Relaxed structures: Al0.125Ga0.875As0.5625Sb0.4375/In0.4375Ga0.5625As0.75Sb0.25 on InP(001)

Each layer is strained to the substrate's lattice, and an alloy is one quasirandom cell.

A superlattice of the two layers (Al4As33Ga34In10Sb15), relaxed in r2SCAN:
96
Lattice="8.3226 0 0 0 8.3226 0 0 0 35.5412" pbc="T T T"
Ga 8.309 4.216 0.743
Al 0.047 8.302 0.72
Ga 4.184 4.109 0.833
Ga 4.119 0.083 0.857
As 2.055 4.168 2.148
As 2.041 0.005 2.177
As 6.276 4.195 2.233
Sb 6.279 8.309 2.31
Ga 1.985 2.094 3.531
Ga 2.073 6.236 3.574
Ga 6.359 2.197 3.691
Al 6.244 6.133 3.775
As 0.061 6.22 5.049
As 4.095 6.218 5.05
As 0.068 2.109 5.075
Sb 4.116 2.106 5.078
Ga 0.093 8.315 6.43
Ga 0.113 4.174 6.456
Ga 4.057 8.209 6.52
Ga 4.038 4.277 6.551
As 2.045 4.197 7.958
Sb 6.265 4.203 7.967
As 2.046 8.288 7.959
Sb 6.266 8.281 7.973
Ga 2.074 2.105 9.285
Ga 1.99 6.215 9.398
Ga 6.236 2.085 9.486
Ga 6.361 6.236 9.605
Sb 0.062 2.102 10.958
Sb 4.091 2.111 10.971
As 0.078 6.203 10.972
Sb 4.113 6.213 10.979
Al 0.14 8.201 12.383
Ga 4.012 0 12.492
Ga 0.035 4.251 12.513
Ga 4.133 4.164 12.623
Sb 6.261 8.289 13.817
As 6.278 4.191 13.948
As 2.036 8.28 13.946
As 2.045 4.185 14.006
Ga 1.973 2.049 15.311
Ga 6.345 2.112 15.3
Al 6.24 6.203 15.411
Ga 2.073 6.257 15.425
Sb 4.169 2.009 16.773
As 8.306 1.974 16.768
As 4.183 6.32 16.78
As 8.293 6.326 16.784
In 8.238 4.139 18.239
Ga 4.182 8.228 18.345
Ga 8.292 8.312 18.279
In 4.259 4.259 18.373
As 2.062 8.251 19.681
As 6.252 8.312 19.766
Sb 2.038 4.244 19.945
As 6.295 4.152 19.988
Ga 6.328 6.293 21.247
Ga 6.238 2.018 21.291
Ga 1.973 6.418 21.316
In 2.11 1.925 21.401
As 8.296 6.377 22.735
As 8.2 1.96 22.773
Sb 4.168 6.276 22.77
As 4.302 2.052 22.856
Ga 8.265 0.006 24.23
In 8.294 4.168 24.214
Ga 4.212 0.075 24.296
Ga 4.209 4.088 24.284
As 2.066 0.063 25.554
As 2.172 4.079 25.678
As 6.251 8.281 25.671
As 6.167 4.208 25.797
In 2.105 6.275 27.099
Ga 6.221 6.307 27.1
In 2.09 2.016 27.33
In 6.23 2.013 27.312
Sb 8.217 6.337 28.76
Sb 4.27 6.365 28.807
As 4.176 1.946 28.942
As 8.306 1.951 28.894
Ga 8.286 0.053 30.444
In 4.307 4.105 30.388
In 8.177 4.082 30.353
Ga 4.194 0.048 30.503
As 2.055 8.295 31.83
As 6.264 0.052 31.944
Sb 2.065 4.243 31.938
As 6.26 4.118 32.118
Ga 6.321 6.286 33.344
Ga 1.989 6.376 33.372
In 2.076 2.005 33.508
Ga 6.254 2.046 33.496
As 8.316 6.281 34.823
Sb 4.159 6.288 34.859
As 4.253 2.069 34.977
As 8.231 2.079 34.98
